Computed properties of Ba3Fe2O5 (Immm)

Ba3Fe2O5 was built from Ba3Cu2O5 (Immm; itself a constructed crystal) by replacing Cu by Fe.

Method
r2SCAN: meta-GGA DFT (VASP), gave the structure
PBEsol: plane-wave DFT (Quantum ESPRESSO), relaxed for itself
CHGNet 0.3.0: machine-learned potential, relaxed for itself

Computing times, on virtual CPUs of a shared Intel Xeon server
Method | k-points | One run
r2SCAN (VASP) | 8×8×8 | not given
PBEsol (Quantum ESPRESSO) | 8×8×8 | 3.8 min on 16 CPUs
HSE06 (VASP) | 4×4×4 | not given
CHGNet 0.3.0 | n/a | under 1 s on 1 CPU
PBEsol+DMFT (w2dynamics) | 10×10×10 | not given
One run is the wall time to compute the 10-atom cell from scratch, at fixed geometry with those k-points, plus any analysis of its bands, orbitals and charges, which differs between methods. DMFT's k-points and times are for primitive cells, which can have fewer atoms, and one run covers its bands and all the iterations of its loop.

r2SCAN tends to overstate a metal's moments. r2SCAN often misses the gap of magnetic compounds like this one. The density of states is a broadened average over interpolated bands, and can be 20% or more from the value at the Fermi level itself. The spins were started parallel, and another order may lie lower.

Structure
data_Ba3Fe2O5
_symmetry_space_group_name_H-M 'Immm'
_symmetry_Int_Tables_number 71
_cell_length_a 3.87
_cell_length_b 4.049
_cell_length_c 21.231
_cell_angle_alpha 90
_cell_angle_beta 90
_cell_angle_gamma 90
loop_
_atom_site_label
_atom_site_fract_x
_atom_site_fract_y
_atom_site_fract_z
O1 0 0 0.5
O2 0 0 0.3139
O3 0.5 0 0.0941
Fe1 0 0 0.4059
Ba1 0 0 0
Ba2 0 0 0.1844

Properties
Property | r2SCAN | PBEsol | CHGNet 0.3.0
Formation energy (eV/atom) | −2.305 | −2.061 | n/a
Spin moment per atom (μB) | 0.76 | 0.59 | n/a
Volume per atom (Å³) | 16.63 | 15.88 | 17.61
Bulk modulus (GPa) | n/a | n/a | 72
Density of states at E_F (states/eV per atom) | 0.18 | 0.53 | n/a

It has no band gap in r2SCAN, and the states at the Fermi level are mainly Fe d. Dynamical mean-field theory (PBEsol+DMFT in w2dynamics; U = 7.2 eV and J = 0.82 eV on Fe d; a static U of 8 eV on O p) describes the paramagnet at 600 K. Such results depend on U and J, and a gap is typically 0.6 eV off. The paramagnet is an insulator, whose states are 69% Fe d just below the gap and 8% just above. It has a gap of about 0.9 eV and unscreened d moments of up to 3.8 μB.

Stability
At 0 K, CHGNet 0.3.0 finds it unstable, with imaginary vibration at the zone centre (down to 30i cm⁻¹).